Relaxed structures from a DFT study of these cases:
- tetrakis(dimethylamido)hafnium adsorbed on a full inhibitor layer of ethanol (bound by EtOH → C2H5O* + ½ H2; 5.4 per nm²) on bare Co(0001)
- the reaction Hf(NMe2)4 → C8H23HfN4* + H* (by C-H scission; Hf(NMe2)4 = tetrakis(dimethylamido)hafnium) at a full inhibitor layer of ethanol (bound by EtOH → C2H5O* + ½ H2; 5.4 per nm²) on bare Co(0001)
- the reaction [C2H5O]* + Hf(NMe2)4 → NMe2* + [C2H5O]Hf(NMe2)3 (Hf(NMe2)4 = tetrakis(dimethylamido)hafnium) at a full inhibitor layer of ethanol (bound by EtOH → C2H5O* + ½ H2; 5.4 per nm²) on bare Co(0001)
- tetrakis(dimethylamido)hafnium adsorbed on a full inhibitor layer of ethanol (bound by EtOH → C2H5O* + ½ H2; 5.4 per nm²), less one molecule per cell, on bare Co(0001)
- the reaction Hf(NMe2)4 → C8H23HfN4* + H* (by C-H scission; Hf(NMe2)4 = tetrakis(dimethylamido)hafnium) at a full inhibitor layer of ethanol (bound by EtOH → C2H5O* + ½ H2; 5.4 per nm²), less one molecule per cell, on bare Co(0001)
- the reaction [C2H5O]* + Hf(NMe2)4 → NMe2* + [C2H5O]Hf(NMe2)3 (Hf(NMe2)4 = tetrakis(dimethylamido)hafnium) at a full inhibitor layer of ethanol (bound by EtOH → C2H5O* + ½ H2; 5.4 per nm²), less one molecule per cell, on bare Co(0001)
- the reaction Hf(NMe2)4 → Hf(NMe2)3* + NMe2* (Hf(NMe2)4 = tetrakis(dimethylamido)hafnium) at a full inhibitor layer of ethanol (bound by EtOH → C2H5O* + ½ H2; 5.4 per nm²), less one molecule per cell, on bare Co(0001)

They can include metastable forms and reference structures, such as a clean host or a free molecule. Learned potentials proposed many of the starting structures, and made any amorphous part.

A slab (C24Co112H64HfN4O8, net moment 202.6 μB), relaxed in r2SCAN+rVV10 with the first 56 atoms held:
213
Lattice="13.0347 0 0 -6.5174 11.2884 0 0 0 30" pbc="T T F"
Co 3.724 0.537 6
Co 10.242 0.537 6
Co -0.466 1.344 6
Co 6.052 1.344 6
Co 1.862 2.15 6
Co 8.38 2.15 6
Co 4.19 2.957 6
Co 10.707 2.957 6
Co 0 3.763 6
Co 6.517 3.763 6
Co 2.328 4.569 6
Co 8.845 4.569 6
Co -1.862 5.375 6
Co 4.655 5.375 6
Co 0.465 6.182 6
Co 6.983 6.182 6
Co -3.724 6.988 6
Co 2.793 6.988 6
Co -1.397 7.794 6
Co 5.121 7.794 6
Co 0.931 8.601 6
Co 7.448 8.601 6
Co -3.259 9.407 6
Co 3.259 9.407 6
Co -0.931 10.213 6
Co 5.586 10.213 6
Co -5.121 11.02 6
Co 1.397 11.02 6
Co 5.121 0.269 8.001
Co 11.638 0.269 8.001
Co 0.931 1.075 8.001
Co 7.448 1.075 8.001
Co 3.259 1.881 8.001
Co 9.776 1.881 8.001
Co -0.931 2.688 8.001
Co 5.586 2.688 8.001
Co 1.397 3.494 8.001
Co 7.914 3.494 8.001
Co 3.724 4.3 8.001
Co 10.242 4.3 8.001
Co -0.465 5.107 8.001
Co 6.052 5.107 8.001
Co 1.862 5.913 8.001
Co 8.38 5.913 8.001
Co -2.328 6.719 8.001
Co 4.19 6.719 8.001
Co 0 7.526 8.001
Co 6.517 7.526 8.001
Co -4.19 8.332 8.001
Co 2.328 8.332 8.001
Co -1.862 9.138 8.001
Co 4.655 9.138 8.001
Co 0.466 9.945 8.001
Co 6.983 9.945 8.001
Co -3.724 10.751 8.001
Co 2.793 10.751 8.001
Co 10.249 0.549 10.046
Co 3.708 0.561 10.029
Co -0.45 1.342 10.042
Co 6.07 1.354 10.042
Co 0.025 3.789 10.042
Co 4.663 5.389 10.041
Co 0.449 6.206 10.03
Co 6.992 6.192 10.046
Co -3.708 6.986 10.042
Co 2.813 6.997 10.042
Co 7.459 8.606 10.05
Co -3.234 9.432 10.043
Co 1.404 11.032 10.04
Co 8.397 2.149 10.109
Co 1.862 2.159 10.099
Co 4.209 2.962 10.069
Co 10.718 2.962 10.05
Co 6.54 3.788 10.075
Co 2.344 4.566 10.066
Co 8.852 4.569 10.054
Co -1.85 5.38 10.061
Co -1.397 7.804 10.099
Co 5.138 7.792 10.11
Co 0.95 8.607 10.068
Co 3.281 9.433 10.073
Co -0.914 10.21 10.066
Co 5.592 10.214 10.054
Co -5.111 11.024 10.059
Co 5.071 0.285 11.904
Co -0.87 2.701 11.919
Co 1.813 5.929 11.905
Co -4.13 8.343 11.918
Co 11.641 0.254 11.98
Co 0.889 1.104 12.025
Co 7.394 1.062 12.049
Co 3.3 1.914 12.034
Co 9.832 1.94 12.045
Co 5.635 2.707 11.999
Co 10.22 4.268 12.016
Co -0.415 5.112 12.044
Co 5.979 5.118 12.02
Co 8.387 5.896 11.982
Co -2.368 6.747 12.027
Co 0.04 7.562 12.034
Co 6.571 7.583 12.044
Co 2.376 8.349 11.99
Co 6.958 9.911 12.014
Co -3.676 10.756 12.04
Co 2.72 10.761 12.021
Co 1.405 3.507 12.097
Co 7.947 3.472 12.053
Co 3.736 4.321 12.063
Co 4.134 6.707 12.057
Co 4.688 9.117 12.053
Co -1.858 9.152 12.094
Co 0.477 9.962 12.064
O 10.262 0.512 13.395
O -1.868 5.38 13.389
O 7.011 6.152 13.388
O -5.128 11.024 13.383
O 6.95 2.443 13.465
O 2.82 3.211 13.467
O 3.689 8.1 13.467
O -0.452 8.857 13.474
H 4.992 1.022 14.61
H 1.692 6.742 14.567
C 10.676 0.33 14.742
C 6.566 2.465 14.833
C -1.936 5.35 14.809
C 7.348 5.967 14.756
C 3.258 8.183 14.818
H 4.584 10.612 14.831
C -5.161 10.999 14.804
C 2.823 3.14 14.889
H 9.786 3.657 14.876
H 7.78 4.965 14.866
C -0.472 8.753 14.894
H 2.593 9.049 14.912
H 6.541 9.321 14.913
H 6.558 0.329 15.032
H 11.479 1.047 14.951
H 0.718 2.789 15.027
H -1.537 3.249 14.998
H 5.891 3.316 14.986
H 8.127 6.695 15.016
H -2.574 8.361 14.993
H -4.783 8.894 14.97
H 0.625 0.453 15.146
H -2.685 6.082 15.131
H 3.216 6.059 15.134
H 2.343 0.016 15.173
C 5.891 1.171 15.22
H 3.127 2.129 15.182
H 1.171 4.487 15.195
H -0.963 5.666 15.206
C 2.547 6.917 15.229
H -0.158 7.742 15.169
H -2.155 10.062 15.212
H 3.585 3.834 15.267
C 10.74 3.971 15.308
H 5.349 5.451 15.33
H 0.27 9.451 15.303
C -5.521 9.623 15.311
H 7.46 2.635 15.446
C -1.847 9.041 15.446
H 2.185 11.144 15.446
C 1.462 3.467 15.455
H 4.133 8.364 15.457
C 6.141 6.135 15.644
H 5.756 7.153 15.575
C 9.53 0.518 15.707
H 9.169 1.546 15.677
H 5.608 1.179 16.276
H 2.193 6.983 16.262
H 10.664 3.96 16.4
H 7.474 9.606 16.405
H 1.467 3.352 16.543
H -1.86 8.904 16.531
H 9.853 0.291 16.727
H 6.396 5.925 16.686
H -0.51 1.857 16.994
H 3.676 5.066 17.224
H 3.227 0.88 17.342
H 5.418 3.369 17.491
H -3.68 10.472 17.659
H 0.268 0.543 17.897
H -0.323 4.22 17.944
H -2.037 11.074 17.943
C 3.413 0.043 18.032
C -0.277 1.484 18.003
C 3.41 4.923 18.281
H 2.341 5.136 18.375
H 11.797 1.264 18.494
C 5.12 3.279 18.549
N 3.716 3.584 18.734
N 0.5 2.437 18.76
H 5.344 2.258 18.873
C -0.186 3.705 18.908
H 3.956 5.686 18.857
H 5.766 3.962 19.123
N 3.05 0.4 19.388
H -1.182 3.577 19.359
Hf 2.365 2.295 19.57
H 0.377 4.378 19.566
H -3.795 9.715 20.066
H -2.158 10.329 20.339
C -3.22 10.617 20.324
H -3.502 10.924 21.332
N 2.195 2.726 21.551
H 0.216 2.039 21.691
H 4.12 3.536 21.753
C 0.987 2.496 22.316
C 3.221 3.363 22.349
H 0.578 3.435 22.723
H 2.888 4.336 22.742
H 1.169 1.827 23.17
H 3.503 2.745 23.215

A slab (C24Co112H64HfN4O8, net moment 202.6 μB), relaxed in r2SCAN+rVV10 with the first 56 atoms held:
213
Lattice="13.0347 0 0 -6.5174 11.2884 0 0 0 30" pbc="T T F"
Co 3.724 0.537 6
Co 10.242 0.537 6
Co -0.466 1.344 6
Co 6.052 1.344 6
Co 1.862 2.15 6
Co 8.38 2.15 6
Co 4.19 2.957 6
Co 10.707 2.957 6
Co 0 3.763 6
Co 6.517 3.763 6
Co 2.328 4.569 6
Co 8.845 4.569 6
Co -1.862 5.375 6
Co 4.655 5.375 6
Co 0.465 6.182 6
Co 6.983 6.182 6
Co -3.724 6.988 6
Co 2.793 6.988 6
Co -1.397 7.794 6
Co 5.121 7.794 6
Co 0.931 8.601 6
Co 7.448 8.601 6
Co -3.259 9.407 6
Co 3.259 9.407 6
Co -0.931 10.213 6
Co 5.586 10.213 6
Co -5.121 11.02 6
Co 1.397 11.02 6
Co 5.121 0.269 8.001
Co 11.638 0.269 8.001
Co 0.931 1.075 8.001
Co 7.448 1.075 8.001
Co 3.259 1.881 8.001
Co 9.776 1.881 8.001
Co -0.931 2.688 8.001
Co 5.586 2.688 8.001
Co 1.397 3.494 8.001
Co 7.914 3.494 8.001
Co 3.724 4.3 8.001
Co 10.242 4.3 8.001
Co -0.465 5.107 8.001
Co 6.052 5.107 8.001
Co 1.862 5.913 8.001
Co 8.38 5.913 8.001
Co -2.328 6.719 8.001
Co 4.19 6.719 8.001
Co 0 7.526 8.001
Co 6.517 7.526 8.001
Co -4.19 8.332 8.001
Co 2.328 8.332 8.001
Co -1.862 9.138 8.001
Co 4.655 9.138 8.001
Co 0.466 9.945 8.001
Co 6.983 9.945 8.001
Co -3.724 10.751 8.001
Co 2.793 10.751 8.001
Co 10.251 0.55 10.045
Co 3.71 0.563 10.029
Co -0.448 1.342 10.041
Co 6.073 1.354 10.042
Co 0.027 3.79 10.043
Co 4.664 5.389 10.038
Co 0.451 6.207 10.029
Co 6.994 6.194 10.045
Co -3.706 6.986 10.041
Co 2.815 6.997 10.042
Co 7.461 8.606 10.049
Co -3.232 9.434 10.042
Co 1.405 11.033 10.039
Co 8.399 2.148 10.111
Co 1.864 2.16 10.102
Co 4.211 2.962 10.068
Co 10.72 2.963 10.05
Co 6.541 3.79 10.073
Co 2.346 4.566 10.066
Co 8.854 4.569 10.054
Co -1.849 5.38 10.061
Co -1.395 7.804 10.101
Co 5.139 7.792 10.113
Co 0.952 8.607 10.068
Co 3.282 9.435 10.072
Co -0.913 10.21 10.066
Co 5.594 10.214 10.054
Co -5.109 11.024 10.059
Co 5.072 0.285 11.904
Co -0.868 2.702 11.918
Co 1.812 5.93 11.904
Co -4.128 8.345 11.917
Co 11.642 0.253 11.978
Co 0.889 1.106 12.025
Co 3.302 1.914 12.037
Co 9.834 1.942 12.047
Co 5.637 2.707 11.995
Co 10.222 4.27 12.016
Co -0.415 5.113 12.044
Co 5.978 5.12 12.017
Co 8.387 5.896 11.981
Co -2.369 6.748 12.028
Co 0.041 7.562 12.037
Co 6.572 7.585 12.046
Co 2.378 8.349 11.988
Co 6.96 9.912 12.015
Co -3.676 10.757 12.04
Co 2.719 10.763 12.019
Co 7.396 1.064 12.053
Co 1.405 3.509 12.102
Co 7.947 3.474 12.053
Co 3.74 4.319 12.061
Co 4.135 6.708 12.061
Co 4.688 9.119 12.054
Co -1.857 9.154 12.097
Co 0.48 9.961 12.064
O 10.266 0.51 13.393
O -1.865 5.382 13.39
O 7.013 6.152 13.387
O -5.127 11.025 13.383
O 6.952 2.445 13.464
O 2.824 3.213 13.47
O 3.689 8.105 13.468
O -0.453 8.857 13.476
H 4.997 1.018 14.601
H 1.69 6.749 14.564
C 10.676 0.345 14.744
C 6.555 2.478 14.827
C -1.931 5.355 14.81
C 7.35 5.98 14.755
C 3.253 8.193 14.817
H 4.586 10.629 14.847
C -5.167 11.009 14.804
H 11.477 1.066 14.946
C 2.828 3.163 14.893
H 9.799 3.656 14.88
H 7.788 4.981 14.873
C -0.473 8.767 14.897
H 2.585 9.059 14.903
H 6.55 9.319 14.91
H 6.565 0.345 15.048
H 0.729 2.781 15.039
H -1.52 3.257 14.993
H 5.871 3.325 14.964
H 8.124 6.714 15.012
H -2.573 8.365 15.004
H -4.771 8.909 14.989
H 0.611 0.459 15.136
H -2.686 6.082 15.131
H 3.213 6.072 15.139
H 2.332 0.037 15.177
C 5.887 1.182 15.22
H 3.147 2.16 15.201
H 1.156 4.488 15.169
H -0.96 5.678 15.207
C 2.542 6.927 15.229
H -0.156 7.759 15.182
H -2.162 10.071 15.193
H 3.579 3.873 15.262
C -2.281 3.974 15.309
H 5.357 5.446 15.345
H 0.266 9.471 15.299
C -5.519 9.633 15.317
H 7.44 2.664 15.449
C -1.85 9.055 15.445
C 1.463 3.478 15.452
H 4.123 8.38 15.46
H 2.195 11.146 15.475
H 9.148 1.563 15.636
C 6.14 6.148 15.641
H 5.742 7.158 15.552
C 9.529 0.545 15.704
H 5.592 1.198 16.272
H 2.183 6.996 16.26
H 10.682 3.96 16.4
H 7.465 9.623 16.41
H 1.468 3.386 16.543
H -1.861 8.936 16.532
H 9.861 0.366 16.731
H 6.4 5.963 16.687
H -0.488 1.847 16.985
H 3.588 5.113 17.257
H 3.09 0.875 17.366
H 5.35 3.422 17.377
H -3.737 10.463 17.747
H 0.346 0.552 17.862
H -0.367 4.198 17.934
H -2.096 11.122 17.88
C -0.232 1.471 17.987
C 3.358 0.059 18.055
C 3.394 4.947 18.326
C 5.117 3.3 18.447
H 11.854 1.208 18.483
H 2.334 5.159 18.498
H 5.36 2.272 18.73
N 3.73 3.598 18.728
N 0.513 2.445 18.752
C -0.219 3.686 18.898
H 3.978 5.697 18.882
H 5.797 3.969 18.999
H -1.215 3.519 19.337
N 3.1 0.436 19.43
Hf 2.38 2.319 19.574
H 0.311 4.376 19.565
H -3.621 9.762 20.185
H -1.987 10.434 20.296
C -3.056 10.688 20.367
H -3.259 11.015 21.387
N 2.207 2.829 21.536
H 0.271 2.026 21.687
H 4.069 3.775 21.72
C 1.01 2.546 22.302
C 3.184 3.553 22.32
H 0.542 3.468 22.68
H 2.781 4.507 22.693
H 1.227 1.912 23.175
H 3.506 2.975 23.199

A slab (C24Co112H64HfN4O8, net moment 202.8 μB), relaxed in r2SCAN+rVV10 with the first 56 atoms held:
213
Lattice="13.0347 0 0 -6.5174 11.2884 0 0 0 30" pbc="T T F"
Co 3.724 0.537 6
Co 10.242 0.537 6
Co -0.466 1.344 6
Co 6.052 1.344 6
Co 1.862 2.15 6
Co 8.38 2.15 6
Co 4.19 2.957 6
Co 10.707 2.957 6
Co 0 3.763 6
Co 6.517 3.763 6
Co 2.328 4.569 6
Co 8.845 4.569 6
Co -1.862 5.375 6
Co 4.655 5.375 6
Co 0.465 6.182 6
Co 6.983 6.182 6
Co -3.724 6.988 6
Co 2.793 6.988 6
Co -1.397 7.794 6
Co 5.121 7.794 6
Co 0.931 8.601 6
Co 7.448 8.601 6
Co -3.259 9.407 6
Co 3.259 9.407 6
Co -0.931 10.213 6
Co 5.586 10.213 6
Co -5.121 11.02 6
Co 1.397 11.02 6
Co 5.121 0.269 8.001
Co 11.638 0.269 8.001
Co 0.931 1.075 8.001
Co 7.448 1.075 8.001
Co 3.259 1.881 8.001
Co 9.776 1.881 8.001
Co -0.931 2.688 8.001
Co 5.586 2.688 8.001
Co 1.397 3.494 8.001
Co 7.914 3.494 8.001
Co 3.724 4.3 8.001
Co 10.242 4.3 8.001
Co -0.465 5.107 8.001
Co 6.052 5.107 8.001
Co 1.862 5.913 8.001
Co 8.38 5.913 8.001
Co -2.328 6.719 8.001
Co 4.19 6.719 8.001
Co 0 7.526 8.001
Co 6.517 7.526 8.001
Co -4.19 8.332 8.001
Co 2.328 8.332 8.001
Co -1.862 9.138 8.001
Co 4.655 9.138 8.001
Co 0.466 9.945 8.001
Co 6.983 9.945 8.001
Co -3.724 10.751 8.001
Co 2.793 10.751 8.001
Co 3.713 0.556 10.038
Co -0.453 1.345 10.037
Co 6.063 1.371 10.024
Co 0.024 3.783 10.041
Co -1.854 5.376 10.042
Co 4.666 5.378 10.047
Co 0.456 6.207 10.03
Co 2.823 6.993 10.041
Co -3.243 9.419 10.047
Co -5.102 11.02 10.049
Co 1.414 11.023 10.033
Co 10.251 0.557 10.056
Co 1.874 2.161 10.096
Co 8.398 2.164 10.064
Co 4.213 2.967 10.097
Co 10.717 2.963 10.061
Co 6.527 3.776 10.056
Co 2.335 4.565 10.061
Co 8.86 4.585 10.054
Co 6.984 6.18 10.086
Co -3.709 6.997 10.072
Co -1.383 7.81 10.083
Co 5.147 7.802 10.083
Co 0.958 8.613 10.073
Co 7.467 8.616 10.093
Co 3.287 9.435 10.073
Co -0.91 10.224 10.061
Co 5.6 10.222 10.06
Co 5.108 0.308 11.918
Co 7.436 1.05 11.923
Co -0.884 2.7 11.923
Co 1.829 5.94 11.904
Co 11.63 0.279 11.993
Co 0.9 1.101 11.986
Co 7.947 3.512 12.003
Co 3.679 4.334 12.028
Co 10.223 4.278 12.029
Co -0.401 5.11 12.02
Co 5.992 5.119 12.039
Co 8.373 5.916 12.006
Co -2.302 6.759 11.988
Co 0.064 7.562 12.045
Co -4.132 8.327 12.042
Co 2.396 8.325 11.987
Co 4.696 9.118 12.045
Co 6.93 9.955 12.034
Co -3.658 10.752 12.037
Co 2.737 10.755 12.027
Co 3.311 1.912 12.053
Co 9.762 1.952 12.054
Co 5.627 2.637 12.05
Co 1.384 3.5 12.109
Co 4.202 6.71 12.065
Co 6.589 7.534 12.057
Co -1.841 9.167 12.053
Co 0.481 9.969 12.059
O 10.255 0.539 13.399
O -1.839 5.406 13.362
O -5.088 11.032 13.398
O 2.82 3.217 13.467
O 6.515 3.727 13.46
O 7.997 7.209 13.461
O 3.693 8.128 13.475
O -0.447 8.893 13.452
C 1.442 0.355 14.687
H 0.717 1.179 14.68
H 7.226 2.29 14.73
C 7.13 3.381 14.705
H 8.147 3.797 14.705
H 1.747 6.734 14.653
C 10.589 0.397 14.773
H 2.437 0.789 14.835
C 3.158 3.405 14.838
C -1.698 5.439 14.775
H 5.737 6.743 14.835
C 3.248 8.258 14.821
H -0.863 3.467 14.877
H 3.877 4.227 14.889
C 7.858 7.076 14.871
H 6.213 8.432 14.914
C -0.44 9.126 14.857
H 2.541 9.096 14.871
H -2.323 10.151 14.87
H 4.474 10.676 14.914
H 11.389 1.111 15.007
H -0.77 5.977 15.008
H 10.424 3.526 15.128
H 0.158 10.025 15.051
H 3.677 2.502 15.183
H -2.534 6.012 15.191
H 8.101 6.045 15.151
H 3.318 6.157 15.223
H -2.439 8.414 15.178
H 8.55 0.013 15.342
C -1.67 4.039 15.342
H 1.374 4.52 15.257
C 2.604 6.979 15.291
C 6.454 7.435 15.286
H 0.056 8.278 15.344
H -4.445 7.733 15.356
C -1.844 9.308 15.377
H 4.107 8.506 15.455
H 9.081 1.673 15.634
C 9.392 0.629 15.667
C 1.949 3.702 15.693
H 6.616 10.295 15.692
H 1.296 2.834 15.781
H 6.096 4.921 15.815
H -4.71 9.831 15.785
C -5.402 10.673 15.794
C 6.375 3.874 15.921
H 5.476 3.289 16.107
H 2.264 7.064 16.326
H 5.576 0.611 16.352
H -1.513 4.063 16.425
H 6.342 7.418 16.375
H -1.823 9.504 16.453
H 9.639 0.371 16.701
H 2.268 3.997 16.697
H 7.022 3.783 16.799
H -5.318 11.178 16.76
H 3.306 1.117 17.088
H -0.534 7.024 17.093
C 5.889 0.54 17.407
H 0.174 11.085 17.457
H 1.304 8.753 17.598
H 6.316 1.514 17.685
H -3.659 8.883 17.755
C 3.676 1.091 18.126
C -0.831 7.112 18.15
H -1.912 6.952 18.202
N 4.785 0.174 18.27
H 3.963 2.122 18.389
H -5.209 9.211 18.53
C 0.95 8.646 18.637
H -0.346 6.283 18.689
H 8.558 7.598 18.658
N -0.475 8.395 18.708
C -4.255 8.677 18.654
H 2.843 0.8 18.772
H 1.531 7.832 19.098
H 1.209 9.568 19.169
Hf -1.69 9.834 19.499
N -3.547 9.093 19.848
H 5.849 1.221 20.908
H -5.259 9.405 21.049
C -4.307 8.853 21.053
H 8.482 7.788 21.174
N -0.849 10.453 21.24
C 6.109 0.475 21.661
H 7.199 0.51 21.812
H -0.821 8.438 21.847
H -3.74 9.172 21.929
C -0.497 9.424 22.198
H 0.59 9.371 22.365
H 5.644 0.773 22.612
H -0.972 9.597 23.175

A slab (C16Co112H40O8, net moment 203.1 μB), relaxed in r2SCAN+rVV10 with the first 56 atoms held:
176
Lattice="13.0347 0 0 -6.5174 11.2884 0 0 0 25" pbc="T T F"
Co 3.724 0.537 6
Co 10.242 0.537 6
Co -0.466 1.344 6
Co 6.052 1.344 6
Co 1.862 2.15 6
Co 8.38 2.15 6
Co 4.19 2.957 6
Co 10.707 2.957 6
Co 0 3.763 6
Co 6.517 3.763 6
Co 2.328 4.569 6
Co 8.845 4.569 6
Co -1.862 5.375 6
Co 4.655 5.375 6
Co 0.465 6.182 6
Co 6.983 6.182 6
Co -3.724 6.988 6
Co 2.793 6.988 6
Co -1.397 7.794 6
Co 5.121 7.794 6
Co 0.931 8.601 6
Co 7.448 8.601 6
Co -3.259 9.407 6
Co 3.259 9.407 6
Co -0.931 10.213 6
Co 5.586 10.213 6
Co -5.121 11.02 6
Co 1.397 11.02 6
Co 5.121 0.269 8.001
Co 11.638 0.269 8.001
Co 0.931 1.075 8.001
Co 7.448 1.075 8.001
Co 3.259 1.881 8.001
Co 9.776 1.881 8.001
Co -0.931 2.688 8.001
Co 5.586 2.688 8.001
Co 1.397 3.494 8.001
Co 7.914 3.494 8.001
Co 3.724 4.3 8.001
Co 10.242 4.3 8.001
Co -0.465 5.107 8.001
Co 6.052 5.107 8.001
Co 1.862 5.913 8.001
Co 8.38 5.913 8.001
Co -2.328 6.719 8.001
Co 4.19 6.719 8.001
Co 0 7.526 8.001
Co 6.517 7.526 8.001
Co -4.19 8.332 8.001
Co 2.328 8.332 8.001
Co -1.862 9.138 8.001
Co 4.655 9.138 8.001
Co 0.466 9.945 8.001
Co 6.983 9.945 8.001
Co -3.724 10.751 8.001
Co 2.793 10.751 8.001
Co 3.712 0.558 10.023
Co 0.015 3.787 10.022
Co 8.845 4.568 10.008
Co -3.698 7 10.008
Co 2.833 7.01 10.028
Co 7.454 8.613 10.035
Co -3.239 9.426 10.029
Co 3.273 9.418 10.03
Co -0.919 10.217 10.04
Co 1.393 11.029 10.031
Co 10.251 0.543 10.09
Co -0.447 1.346 10.079
Co 6.078 1.365 10.05
Co 1.859 2.163 10.083
Co 8.41 2.16 10.088
Co 4.219 2.976 10.067
Co 10.721 2.953 10.051
Co 6.531 3.792 10.067
Co 2.337 4.57 10.068
Co -1.848 5.392 10.051
Co 4.652 5.38 10.082
Co 0.465 6.221 10.074
Co 6.985 6.207 10.057
Co 5.13 7.816 10.119
Co 0.943 8.601 10.109
Co 5.589 10.231 10.064
Co -5.119 11.026 10.051
Co -1.378 7.805 10.151
Co 5.08 0.31 11.891
Co 10.208 4.312 11.902
Co 8.422 5.903 11.92
Co 1.889 5.967 11.916
Co -4.158 8.301 11.919
Co 11.653 0.294 12.032
Co 0.953 1.092 12.008
Co 7.474 1.09 12.047
Co 3.305 1.923 11.996
Co -0.931 2.724 12.001
Co 5.649 2.713 12.023
Co 7.946 3.523 12.044
Co -0.428 5.099 12.017
Co 6.051 5.153 12.02
Co 2.328 8.274 12.019
Co -1.882 9.181 12.043
Co 4.704 9.202 12.047
Co 6.984 9.899 12.021
Co 0.425 9.979 12.007
Co -3.68 10.744 12.003
Co 2.718 10.777 11.972
Co 9.845 1.877 12.102
Co 1.39 3.499 12.073
Co 3.699 4.282 12.074
Co -2.359 6.698 12.067
Co 4.197 6.686 12.073
Co 6.554 7.552 12.066
Co 0.038 7.522 12.328
O 3.194 9.442 13.364
O -5.078 10.98 13.41
O 11.343 1.605 13.509
O 7.013 2.46 13.458
O 2.812 3.162 13.509
O -1.101 6.258 13.491
O 5.666 6.481 13.459
O -0.543 9.089 13.503
H -0.014 2.056 14.585
H -1.593 11.285 14.562
H 2.976 1.493 14.69
H -4.95 8.583 14.708
C 2.818 9.64 14.723
H 1.77 9.954 14.729
C -1.094 1.954 14.756
C 3.178 2.564 14.753
H -2.085 5.05 14.812
C -1.383 5.895 14.837
C 5.951 6.36 14.845
C -4.856 10.732 14.799
H 4.261 2.67 14.87
C 7.136 2.679 14.856
H 9.275 2.765 14.866
H 6.978 5.982 14.948
C -0.845 9.296 14.878
H 7.019 3.75 15.046
H 4.983 4.466 15.027
H 0.408 4.751 14.982
H 6.531 9.372 14.986
H -3.775 10.739 14.984
H 0.104 11.223 15.039
H 8.616 1.147 15.122
H -1.464 2.942 15.053
H 2.458 7.559 15.064
H -1.822 8.841 15.083
H 3.42 10.459 15.122
C 7.596 9.41 15.231
C -0.874 10.77 15.21
H -1.898 6.731 15.324
H 5.926 7.357 15.294
H 1.219 0.266 15.371
H 6.319 2.152 15.365
C 8.476 2.204 15.358
H 3.944 5.842 15.375
C 4.951 5.446 15.501
C 3 8.384 15.535
H -0.093 8.772 15.482
H 5.453 11.23 15.512
C -0.108 5.524 15.552
H 0.559 6.385 15.631
H 4.054 8.114 15.596
C 11.683 0.94 15.846
H 1.383 2.933 15.897
C 2.449 3.157 15.937
H 2.569 4.239 15.975
H 10.636 0.923 16.143
H -5.314 9.276 16.31
H -1.163 10.927 16.253
H 8.556 2.344 16.44
H -0.317 5.148 16.557
H 5.16 5.332 16.569
H 2.62 8.528 16.551
H 12.281 1.191 16.728
H 2.853 2.731 16.86
